Relaxed crystal structures

ZrTaN2 (P4/mmm), relaxed in LDA:
{"group": "P4/mmm", "cell": {"a": 3.133, "c": 4.428}, "sites": [["Zr", "1a", 0, 0, 0], ["Ta", "1d", 0.5, 0.5, 0.5], ["N", "1b", 0, 0, 0.5], ["N", "1c", 0.5, 0.5, 0]]}
